Relaxed surfaces of ErSI (Pmmn)

Miller indices refer to the conventional cell with roughly a = 4.2 Å, b = 5.3 Å, c = 10.3 Å. A slab's termination, or an adsorbate's site, needn't be the most stable one. Unless it was free, the lattice is the bulk crystal's, which may come from another functional.

A (001) slab (2 Er, 2 I and 2 S atoms), relaxed in PBEsol:
6
Lattice="4.1069 0 0 0 5.2973 0 0 0 21.7496" pbc="T T F"
I 3.08 1.324 7.632
Er 1.027 1.324 9.803
S 1.027 3.973 10.213
S 3.08 1.324 11.537
Er 3.08 3.973 11.947
I 1.027 3.973 14.118

A (001) slab with CO added as an adsorbate (1 C, 4 Er, 4 I, 1 O and 4 S atoms), relaxed in PBEsol with the first 6 atoms held:
14
Lattice="4.1069 5.2973 0 -4.1069 5.2973 0 0 0 21.7496" pbc="T T F"
I -1.027 1.324 6.382
I -1.027 6.622 6.382
Er 1.027 1.324 8.553
Er 1.027 6.622 8.553
S -3.08 3.973 8.963
S 1.027 3.973 8.963
S -1.027 1.324 10.286
S -1.027 6.621 10.284
Er -1.027 3.975 10.694
Er -1.027 9.267 10.695
I -3.08 3.978 12.866
I 1.027 3.974 12.866
C -1.021 6.631 14.603
O -1.008 6.646 15.737

A (001) slab (4 Er, 4 I and 4 S atoms), relaxed in HSE06+D4 with the first 6 atoms held:
12
Lattice="4.1069 5.2973 0 -4.1069 5.2973 0 0 0 21.7496" pbc="T T F"
I -1.027 1.324 6.382
I -1.027 6.622 6.382
Er 1.027 1.324 8.553
Er 1.027 6.622 8.553
S -3.08 3.973 8.963
S 1.027 3.973 8.963
S -1.027 1.324 10.345
S -1.027 6.622 10.345
Er -1.027 3.973 10.776
Er 3.08 3.973 10.776
I -3.08 3.973 12.984
I 1.027 3.973 12.984

A (001) slab with CO added as an adsorbate (1 C, 4 Er, 4 I, 1 O and 4 S atoms), relaxed in HSE06+D4 with the first 6 atoms held:
14
Lattice="4.1069 5.2973 0 -4.1069 5.2973 0 0 0 21.7496" pbc="T T F"
I -1.027 1.324 6.382
I -1.027 6.622 6.382
Er 1.027 1.324 8.553
Er 1.027 6.622 8.553
S -3.08 3.973 8.963
S 1.027 3.973 8.963
S -1.027 1.324 10.345
S -1.027 6.621 10.342
Er -1.027 3.975 10.772
Er -1.027 9.268 10.773
I -3.08 3.977 12.979
I 1.027 3.973 12.979
C -1.02 6.628 14.654
O -1.012 6.64 15.784
